Relaxed point defects in Pt3P5Sb (P3)

Each is one defect in a periodic cell, named by the atoms that it adds and removes. Nearby atoms may have rearranged, and its site needn't be the most stable one. Unless it was free, the lattice is the bulk crystal's, which may come from another functional.

Pt in place of one P atom (P59Pt37Sb12, charge -2, atomic moments summing to 2.2 μB), loosely relaxed in r2SCAN:
108
Lattice="8.2884 0 -10.1761 -4.1442 7.178 -10.1761 4.1442 7.178 10.1761" pbc="T T T"
P 4.152 7.207 -16.598
Sb 4.157 7.203 -14.111
Pt 4.091 4.727 -13.411
Pt 6.293 8.393 -13.398
Pt 2.032 8.45 -13.394
P 6.201 4.918 -12.202
P 1.161 6.53 -12.18
P 5.048 10.114 -12.183
P 7.398 1.882 -11.44
P 2.951 5.459 -11.439
P -2.044 7.013 -11.421
P 6.217 7.004 -11.444
P 3.252 9.065 -11.423
P 7.119 12.625 -11.426
Pt 2.065 3.606 -10.169
Pt 6.224 3.585 -10.186
Pt -4.139 7.178 -10.165
Pt 0.001 7.174 -10.157
Pt 4.142 7.172 -10.175
Pt 8.272 7.173 -10.192
Pt 2.074 10.772 -10.161
Pt 6.202 10.789 -10.161
P 0.013 4.797 -9.585
P 8.271 4.779 -9.631
P 4.137 11.958 -9.6
P 5.067 5.316 -8.911
P 2.079 7.316 -8.897
P 5.294 8.908 -8.907
P 6.201 2.227 -8.21
P 3.26 4.263 -8.202
P -1.181 7.894 -8.187
P 7.113 7.864 -8.212
P 2.065 9.409 -8.19
P 7.416 11.439 -8.201
P 0.004 4.802 -7.391
P 8.303 4.8 -7.434
P 4.147 11.965 -7.4
Pt 4.138 2.388 -7.026
Pt -0.01 9.596 -7.021
Pt 8.293 9.556 -7.019
Pt 8.205 2.398 -6.901
Pt 2.126 5.931 -6.888
Pt -2.049 6.077 -6.887
Pt 6.24 6.055 -6.905
Pt 4.076 9.551 -6.892
Pt 6.283 13.108 -6.905
P 4.143 7.174 -6.42
Sb 5.09 0.552 -5.478
Sb 2.069 2.49 -5.478
Sb 5.262 4.131 -5.472
Sb 9.245 7.647 -5.482
Sb 0.925 7.757 -5.476
Sb 6.234 9.67 -5.474
Sb 9.414 11.308 -5.478
Sb -2.081 9.923 -5.403
Sb 1.095 11.329 -5.446
P -1.037 2.982 -4.64
P 7.242 2.985 -4.613
P 2.044 4.784 -4.637
Pt 10.394 5.137 -4.564
P -1.045 6.604 -4.63
P 7.239 6.551 -4.619
P 3.11 10.174 -4.646
P 6.219 11.966 -4.64
P 3.12 13.745 -4.629
Sb 4.144 7.179 -3.933
Pt -0.013 4.789 -3.336
Pt 8.15 4.758 -3.251
Pt 4.171 11.966 -3.318
Pt 2.141 1.17 -3.236
Pt 4.063 4.72 -3.223
Pt 6.3 8.354 -3.23
Pt 10.335 8.443 -3.229
Pt 2.046 8.457 -3.223
Pt 0.117 11.867 -3.089
P 4.128 2.386 -2.69
P 0.019 9.567 -2.667
P 8.29 9.563 -2.698
P 0.913 2.906 -2.026
P 6.145 4.906 -1.987
P 1.145 6.535 -2.025
P 9.455 6.473 -2.04
P 5.088 10.102 -2.018
P 2.153 12.101 -1.967
P 2.933 5.469 -1.27
P 6.223 6.996 -1.259
P 3.27 9.091 -1.264
P 4.139 2.394 -0.526
P 0.009 9.572 -0.512
P 8.29 9.561 -0.535
Pt 2.06 3.604 -0.014
Pt 8.282 7.148 0
Pt 4.146 7.203 -0.02
Pt 2.12 10.79 0.025
P 2.069 7.356 1.188
P 1.152 1.75 1.281
P 5.066 5.328 1.256
P 10.362 7.31 1.261
P 5.294 8.914 1.268
P 0.932 12.507 1.279
P 3.259 4.268 1.93
P 7.11 7.863 1.962
P 2.061 9.411 1.966
Pt 2.133 5.974 3.082
Pt 6.238 6.061 3.277
Pt 4.065 9.554 3.275
P 4.138 7.176 3.713
Sb 4.119 7.106 6.219

Pt in place of one P atom (P59Pt37Sb12, charge -4, atomic moments summing to 0.8 μB), loosely relaxed in r2SCAN:
108
Lattice="8.2884 0 -10.1761 -4.1442 7.178 -10.1761 4.1442 7.178 10.1761" pbc="T T T"
P 4.152 7.211 -16.595
Sb 4.161 7.205 -14.112
Pt 4.094 4.723 -13.417
Pt 2.033 8.45 -13.395
Pt 6.295 8.402 -13.404
P 6.199 4.916 -12.204
P 1.166 6.532 -12.174
P 5.042 10.126 -12.19
P 6.211 7.003 -11.451
P 7.399 1.873 -11.445
P 2.953 5.46 -11.441
P -2.033 7.012 -11.415
P 3.253 9.07 -11.424
P 7.117 12.618 -11.434
Pt 2.067 3.606 -10.168
Pt 6.223 3.579 -10.189
Pt -4.137 7.175 -10.166
Pt 4.144 7.169 -10.175
Pt 8.266 7.182 -10.203
Pt 6.199 10.786 -10.165
Pt 0.005 7.182 -10.148
P 0.018 4.804 -9.58
P 8.27 4.78 -9.63
P 4.135 11.96 -9.601
P 5.07 5.312 -8.914
P 2.085 7.316 -8.893
P 5.294 8.906 -8.909
P 6.202 2.223 -8.212
P 3.264 4.262 -8.2
P -1.184 7.9 -8.185
P 7.114 7.863 -8.217
P 2.065 9.407 -8.183
P 7.418 11.437 -8.207
P 0.006 4.803 -7.389
P 8.313 4.805 -7.431
P 4.145 11.963 -7.401
Pt 4.137 2.386 -7.026
Pt -0.009 9.59 -7.018
Pt 8.295 9.554 -7.021
Pt 8.203 2.402 -6.91
Pt 2.129 5.929 -6.882
Pt 6.239 6.049 -6.908
Pt -2.05 6.076 -6.89
Pt 4.07 9.548 -6.89
Pt 6.291 13.103 -6.907
P 4.144 7.173 -6.416
Sb 5.091 0.549 -5.479
Sb 2.065 2.486 -5.477
Sb 5.271 4.126 -5.463
Sb 9.248 7.613 -5.493
Sb 0.927 7.76 -5.473
Sb 6.235 9.662 -5.479
Sb 9.42 11.301 -5.482
Sb -2.087 9.973 -5.402
Sb 1.058 11.339 -5.423
P -1.035 2.967 -4.647
P 7.262 2.988 -4.606
P 2.038 4.782 -4.638
Pt 10.416 5.181 -4.557
P 7.24 6.544 -4.612
P -1.047 6.606 -4.635
P 3.101 10.185 -4.649
P 6.223 11.96 -4.648
P 3.121 13.743 -4.621
Sb 4.135 7.18 -3.93
Pt -0.021 4.784 -3.339
Pt 4.19 11.979 -3.309
Pt 2.144 1.173 -3.231
Pt 4.051 4.723 -3.216
Pt 8.136 4.758 -3.225
Pt 6.293 8.35 -3.231
Pt 10.334 8.432 -3.232
Pt 2.037 8.459 -3.217
Pt 0.147 11.866 -3.05
P 4.132 2.39 -2.686
P 0.011 9.578 -2.668
P 8.288 9.554 -2.705
P 9.463 6.448 -2.065
P 0.911 2.903 -2.026
P 6.136 4.9 -1.982
P 1.137 6.536 -2.027
P 5.093 10.109 -2.019
P 2.182 12.106 -1.971
P 2.925 5.476 -1.266
P 6.215 6.99 -1.258
P 3.272 9.105 -1.266
P 4.142 2.398 -0.522
P 0.01 9.576 -0.515
P 8.288 9.553 -0.542
Pt 2.066 3.602 -0.013
Pt 6.213 3.598 0.025
Pt 8.281 7.144 -0.007
Pt 4.141 7.216 -0.026
Pt 2.133 10.804 0.031
P 2.058 7.363 1.178
P 1.156 1.756 1.278
P 5.052 5.327 1.258
P 10.361 7.306 1.255
P 5.296 8.91 1.266
P 0.932 12.511 1.275
P 3.253 4.263 1.946
P 7.105 7.855 1.963
P 2.06 9.411 1.957
Pt 2.119 5.977 3.056
Pt 6.233 6.052 3.279
Pt 4.066 9.546 3.267
P 4.13 7.165 3.72
Sb 4.121 7.082 6.222

Sb in place of one Pt atom (P60Pt35Sb13, charge +1), relaxed in r2SCAN:
108
Lattice="8.2884 0 -10.1761 -4.1442 7.178 -10.1761 4.1442 7.178 10.1761" pbc="T T T"
P 4.15 7.163 -16.609
Sb 4.143 7.167 -14.112
Pt 4.089 4.716 -13.402
Pt 6.301 8.339 -13.405
Pt 2.027 8.434 -13.407
P 6.209 4.903 -12.2
P 1.152 6.521 -12.188
P 5.133 9.97 -12.099
P 7.417 1.903 -11.435
P 2.944 5.451 -11.44
P -2.056 7.003 -11.436
P 6.229 6.981 -11.435
P 3.253 9.055 -11.427
P 7.107 12.639 -11.43
Pt 2.057 3.602 -10.173
Pt 6.234 3.589 -10.182
Pt -4.129 7.181 -10.175
Pt -0.004 7.154 -10.175
Pt 4.14 7.16 -10.176
Pt 8.281 7.161 -10.182
Pt 2.077 10.769 -10.146
Pt 6.213 10.776 -10.143
P -0.001 4.78 -9.607
P 8.286 4.781 -9.622
P 4.141 11.959 -9.586
P 5.063 5.313 -8.921
P 2.075 7.297 -8.91
P 5.29 8.906 -8.898
P 6.199 2.224 -8.219
P 3.258 4.255 -8.21
P -1.173 7.86 -8.214
P 7.116 7.872 -8.223
P 2.066 9.393 -8.199
P 7.413 11.444 -8.198
P 0.006 4.786 -7.403
P 8.29 4.785 -7.425
P 4.148 11.965 -7.388
Pt 4.14 2.39 -7.027
Pt 0.004 9.561 -7.032
Pt 8.296 9.573 -7.029
Pt 8.202 2.351 -6.933
Pt 2.13 5.917 -6.9
Pt -2.044 6.055 -6.898
Pt 6.225 6.076 -6.934
Pt 4.065 9.549 -6.892
Pt 6.277 13.101 -6.892
P 4.133 7.174 -6.433
Sb 5.074 0.546 -5.484
Sb 2.078 2.493 -5.482
Sb 5.261 4.151 -5.485
Sb 0.946 7.729 -5.481
Sb 9.249 7.727 -5.487
Sb -2.074 9.659 -5.491
Sb 6.228 9.687 -5.489
Sb 1.133 11.299 -5.484
Sb 9.411 11.313 -5.476
P 7.199 2.859 -4.753
P 10.495 4.803 -4.75
P 7.173 6.681 -4.745
P -1.034 2.993 -4.642
P 2.056 4.78 -4.636
P -1.023 6.567 -4.639
P 3.115 10.164 -4.632
P 6.207 11.967 -4.628
P 3.112 13.744 -4.626
Sb 4.135 7.187 -3.936
Pt -0.002 4.782 -3.341
Sb 8.291 4.782 -3.325
Pt 4.146 11.961 -3.332
Pt 2.156 1.182 -3.228
Pt 4.071 4.728 -3.226
Pt 6.288 8.38 -3.234
Pt 2.037 8.455 -3.224
Pt 10.344 8.465 -3.222
Pt -0.031 11.897 -3.233
P 4.139 2.386 -2.687
P 0 9.569 -2.688
P 8.282 9.572 -2.687
P 0.934 2.923 -2.023
P 1.146 6.531 -2.021
P 5.067 10.103 -2.014
P 2.072 12.094 -2.017
P 6.07 4.92 -1.928
P 9.52 6.641 -1.919
P 2.929 5.465 -1.263
P 6.219 7.011 -1.251
P 3.253 9.074 -1.26
P 4.143 2.387 -0.519
P 0.007 9.575 -0.52
P 8.284 9.576 -0.521
Pt 2.062 3.604 -0.005
Pt 4.133 7.187 -0.002
Pt 8.284 7.168 0.032
Pt 2.093 10.775 0
P 1.158 1.731 1.258
P 5.063 5.326 1.276
P 2.071 7.316 1.253
P 10.369 7.307 1.274
P 5.284 8.913 1.271
P 0.93 12.502 1.266
P 3.266 4.253 1.955
P 7.101 7.867 1.976
P 2.063 9.41 1.965
Pt 2.151 5.926 3.239
Pt 6.237 6.061 3.286
Pt 4.063 9.553 3.277
P 4.147 7.181 3.742
Sb 4.154 7.186 6.24

Sb in place of one Pt atom (P60Pt35Sb13, charge +3), loosely relaxed in r2SCAN:
108
Lattice="8.2884 0 -10.1761 -4.1442 7.178 -10.1761 4.1442 7.178 10.1761" pbc="T T T"
P 4.122 7.178 -16.598
Sb 4.163 7.164 -14.117
Pt 4.105 4.708 -13.407
Pt 6.304 8.36 -13.405
Pt 2.057 8.454 -13.415
P 1.247 6.471 -12.347
P 6.213 4.908 -12.196
P 5.078 10.102 -12.198
P -2.23 6.963 -11.528
P 7.39 1.897 -11.438
P 2.973 5.44 -11.432
P 6.231 7.001 -11.444
P 3.273 9.083 -11.441
P 7.066 12.63 -11.443
Pt 6.236 3.593 -10.177
Sb -0.003 7.152 -10.185
Pt 4.175 7.183 -10.177
Pt 8.28 7.158 -10.177
Pt 6.203 10.782 -10.175
P -0.008 4.615 -9.562
P 8.276 4.793 -9.602
P 4.153 11.97 -9.609
P 5.08 5.317 -8.909
P 5.312 8.919 -8.906
P 2.249 7.328 -8.797
P 6.199 2.233 -8.209
P 3.27 4.248 -8.208
P 7.117 7.857 -8.21
P 2.064 9.438 -8.21
P 7.396 11.433 -8.207
P -1.299 7.932 -8.06
P 0 4.75 -7.383
P 8.289 4.791 -7.397
P 4.15 11.965 -7.407
Pt 4.146 2.39 -7.027
Pt 0.001 9.576 -7.031
Pt 8.285 9.563 -7.032
Pt 8.191 2.387 -6.887
Pt 2.143 5.91 -6.881
Pt -2.071 6.057 -6.888
Pt 6.242 6.059 -6.9
Pt 4.073 9.568 -6.89
Pt 6.275 13.093 -6.899
P 4.16 7.181 -6.419
Sb 5.091 0.556 -5.489
Sb 2.085 2.495 -5.482
Sb 5.263 4.141 -5.481
Sb 0.942 7.729 -5.474
Sb 9.231 7.725 -5.482
Sb -2.071 9.689 -5.468
Sb 6.231 9.661 -5.475
Sb 1.126 11.318 -5.477
Sb 9.416 11.293 -5.474
P 3.118 13.746 -4.65
P -1.029 2.98 -4.631
P 7.246 2.999 -4.636
P 2.059 4.784 -4.627
P 10.349 4.794 -4.627
P -1.029 6.565 -4.631
P 7.261 6.566 -4.638
P 3.109 10.167 -4.641
P 6.221 11.953 -4.648
Sb 4.137 7.184 -3.935
Pt -0.001 4.785 -3.338
Pt 8.287 4.783 -3.338
Pt 4.144 11.951 -3.349
Pt 2.151 1.185 -3.228
Pt 4.083 4.735 -3.241
Pt 6.301 8.353 -3.23
Pt 2.039 8.456 -3.225
Pt 10.332 8.453 -3.227
Pt -0.065 11.89 -3.234
P 4.145 2.417 -2.703
P -0.004 9.569 -2.691
P 8.29 9.567 -2.688
P 0.92 2.931 -2.016
P 6.213 4.93 -2.033
P 1.145 6.536 -2.017
P 9.43 6.53 -2.017
P 5.071 10.083 -2.019
P 2.044 12.049 -2.032
P 2.94 5.477 -1.275
P 6.229 7.008 -1.266
P 3.253 9.056 -1.263
P 4.145 2.561 -0.558
P -0.015 9.56 -0.53
P 8.298 9.561 -0.528
Pt 2.048 3.636 -0.001
Pt 6.251 3.627 -0.016
Pt 4.144 7.175 -0.006
Pt 8.282 7.16 0.003
Pt 12.394 7.17 -0.007
Pt 2.073 10.737 0.005
Pt 6.21 10.756 0.008
P 1.102 1.756 1.265
P 5.075 5.336 1.262
P 2.073 7.294 1.268
P 10.358 7.308 1.273
P 5.294 8.888 1.277
P 0.906 12.489 1.27
P 3.265 4.278 1.971
P 7.118 7.861 1.968
P 2.053 9.385 1.966
Pt 2.133 5.92 3.282
Pt 6.244 6.057 3.27
Pt 4.062 9.536 3.29
P 4.147 7.167 3.739
Sb 4.138 7.167 6.222

Sb in place of one Pt atom (P60Pt35Sb13, charge -1), relaxed in r2SCAN:
108
Lattice="8.2884 0 -10.1761 -4.1442 7.178 -10.1761 4.1442 7.178 10.1761" pbc="T T T"
P 4.151 7.16 -16.594
Sb 4.144 7.167 -14.098
Pt 4.091 4.713 -13.395
Pt 6.307 8.34 -13.394
Pt 2.012 8.417 -13.394
P 6.211 4.901 -12.192
P 1.144 6.511 -12.176
P 5.132 9.977 -12.111
P 7.423 1.908 -11.426
P 2.937 5.448 -11.43
P -2.048 7.001 -11.428
P 6.227 6.979 -11.432
P 3.251 9.054 -11.427
P 7.111 12.64 -11.432
Pt 2.05 3.604 -10.158
Pt 6.229 3.589 -10.174
Pt -0.002 7.149 -10.16
Pt -4.12 7.178 -10.174
Pt 4.138 7.159 -10.17
Pt 8.276 7.168 -10.178
Pt 2.073 10.77 -10.142
Pt 6.212 10.771 -10.147
P -0.002 4.782 -9.592
P 8.287 4.784 -9.595
P 4.141 11.96 -9.59
P 5.064 5.312 -8.916
P 2.077 7.302 -8.902
P 5.292 8.906 -8.896
P 6.199 2.221 -8.216
P 3.26 4.26 -8.201
P -1.177 7.866 -8.208
P 7.114 7.874 -8.221
P 2.064 9.393 -8.195
P 7.412 11.444 -8.199
P 0.005 4.789 -7.393
P 8.289 4.791 -7.383
P 4.148 11.967 -7.391
Pt 4.143 2.394 -7.023
Pt -0.001 9.564 -7.026
Pt 8.298 9.575 -7.025
Pt 8.195 2.348 -6.942
Pt 2.126 5.92 -6.889
Pt -2.04 6.053 -6.895
Pt 6.208 6.089 -6.937
Pt 4.052 9.546 -6.88
Pt 6.284 13.096 -6.886
P 4.126 7.18 -6.414
Sb 5.077 0.545 -5.48
Sb 2.086 2.5 -5.473
Sb 5.289 4.142 -5.468
Sb 0.935 7.731 -5.472
Sb 9.234 7.715 -5.473
Sb -2.087 9.683 -5.479
Sb 6.225 9.68 -5.488
Sb 1.137 11.297 -5.481
Sb 9.41 11.315 -5.473
P 7.232 2.823 -4.741
P 7.127 6.702 -4.738
P -1.035 2.997 -4.641
P 2.058 4.789 -4.632
P -1.037 6.56 -4.637
P 3.116 10.157 -4.625
P 6.205 11.963 -4.622
P 3.114 13.742 -4.617
Sb 4.131 7.187 -3.914
Pt 0 4.778 -3.335
Sb 8.284 4.794 -3.344
Pt 4.142 11.96 -3.313
Pt 2.161 1.186 -3.219
Pt 4.067 4.724 -3.216
Pt 6.275 8.412 -3.222
Pt 2.027 8.45 -3.212
Pt 10.342 8.475 -3.213
Pt -0.011 11.892 -3.228
P 4.143 2.384 -2.679
P -0.001 9.57 -2.684
P 8.279 9.575 -2.678
P 0.938 2.929 -2.014
P 1.14 6.525 -2.012
P 5.058 10.111 -2
P 2.081 12.091 -2.005
P 6.066 4.929 -1.927
P 9.524 6.643 -1.926
P 2.925 5.47 -1.255
P 3.248 9.08 -1.252
P 6.209 7.022 -1.247
P 4.145 2.386 -0.513
P 0.006 9.577 -0.517
P 8.282 9.58 -0.511
Pt 2.073 3.602 0.002
Pt 4.129 7.197 0.012
Pt 8.288 7.175 0.031
Pt 2.096 10.778 0.012
P 1.16 1.738 1.255
P 5.062 5.328 1.281
P 2.063 7.317 1.261
P 10.372 7.304 1.279
P 5.283 8.914 1.284
P 0.93 12.504 1.273
P 3.265 4.255 1.962
P 7.103 7.868 1.979
P 2.064 9.407 1.974
Pt 2.168 5.933 3.243
Pt 6.243 6.064 3.294
Pt 4.071 9.56 3.289
P 4.157 7.187 3.76
P 2.229 4.839 5.438
Sb 4.156 7.187 6.258

Sb in place of one Pt atom (P60Pt35Sb13, charge +2, atomic moments summing to 0.6 μB), loosely relaxed in r2SCAN:
108
Lattice="8.2884 0 -10.1761 -4.1442 7.178 -10.1761 4.1442 7.178 10.1761" pbc="T T T"
P 4.124 7.175 -16.598
Sb 4.161 7.171 -14.116
Pt 4.102 4.711 -13.407
Pt 6.303 8.36 -13.409
Pt 2.059 8.455 -13.418
P 1.24 6.478 -12.342
P 6.212 4.909 -12.195
P 5.078 10.102 -12.2
P -2.223 6.967 -11.524
P 7.39 1.893 -11.439
P 2.968 5.446 -11.434
P 6.232 7.002 -11.444
P 3.273 9.081 -11.443
P 7.07 12.63 -11.445
Pt 6.237 3.591 -10.175
Sb -0.006 7.156 -10.178
Pt 4.176 7.186 -10.172
Pt 8.277 7.157 -10.177
Pt 6.204 10.783 -10.176
P -0.007 4.617 -9.561
P 8.278 4.789 -9.604
P 4.155 11.968 -9.609
P 5.082 5.318 -8.91
P 5.31 8.92 -8.905
P 2.234 7.323 -8.809
P 6.199 2.23 -8.206
P 3.27 4.253 -8.207
P 7.118 7.86 -8.21
P 2.066 9.432 -8.206
P 7.395 11.429 -8.205
P -1.287 7.919 -8.069
P 0.003 4.759 -7.381
P 8.288 4.789 -7.401
P 4.152 11.966 -7.407
Pt 4.144 2.391 -7.027
Pt -0.002 9.576 -7.028
Pt 8.288 9.561 -7.028
Pt 8.19 2.383 -6.888
Pt 2.146 5.917 -6.879
Pt -2.072 6.052 -6.883
Pt 6.244 6.06 -6.899
Pt 4.072 9.564 -6.891
Pt 6.273 13.095 -6.899
P 4.16 7.181 -6.416
Sb 5.09 0.557 -5.489
Sb 2.082 2.496 -5.482
Sb 5.262 4.142 -5.482
Sb 0.943 7.731 -5.474
Sb 9.233 7.726 -5.48
Sb -2.076 9.688 -5.473
Sb 6.229 9.661 -5.481
Sb 1.123 11.317 -5.478
Sb 9.412 11.292 -5.473
P 3.118 13.746 -4.651
P -1.031 2.982 -4.634
P 7.246 3.001 -4.637
P 2.062 4.783 -4.625
P 10.348 4.794 -4.63
P -1.029 6.566 -4.631
P 7.261 6.571 -4.635
P 3.106 10.166 -4.643
P 6.218 11.951 -4.647
Sb 4.141 7.19 -3.931
Pt 4.145 11.949 -3.35
Pt -0.001 4.784 -3.336
Pt 8.288 4.788 -3.34
Pt 2.152 1.178 -3.234
Pt 4.088 4.737 -3.24
Pt 6.299 8.358 -3.229
Pt 2.036 8.457 -3.226
Pt 10.329 8.453 -3.226
Pt -0.067 11.89 -3.236
P 4.144 2.41 -2.703
P -0.007 9.567 -2.691
P 8.287 9.566 -2.69
P 0.92 2.924 -2.02
P 6.216 4.93 -2.029
P 1.146 6.536 -2.018
P 9.433 6.53 -2.017
P 5.071 10.083 -2.019
P 2.046 12.055 -2.029
P 2.941 5.475 -1.276
P 6.23 7.009 -1.263
P 3.252 9.056 -1.263
P 4.152 2.561 -0.557
P -0.011 9.562 -0.528
P 8.298 9.565 -0.528
Pt 2.051 3.63 -0.005
Pt 6.253 3.625 -0.012
Pt 4.144 7.176 -0.005
Pt 8.282 7.16 0.002
Pt 12.396 7.168 -0.004
Pt 2.075 10.735 0.009
Pt 6.212 10.76 0.009
P 1.108 1.753 1.268
P 5.074 5.334 1.262
P 2.072 7.296 1.263
P 10.354 7.306 1.272
P 5.295 8.89 1.277
P 0.906 12.486 1.271
P 3.263 4.274 1.967
P 7.119 7.86 1.967
P 2.055 9.385 1.973
Pt 2.129 5.921 3.275
Pt 6.244 6.056 3.27
Pt 4.064 9.535 3.29
P 4.144 7.166 3.74
Sb 4.137 7.173 6.226
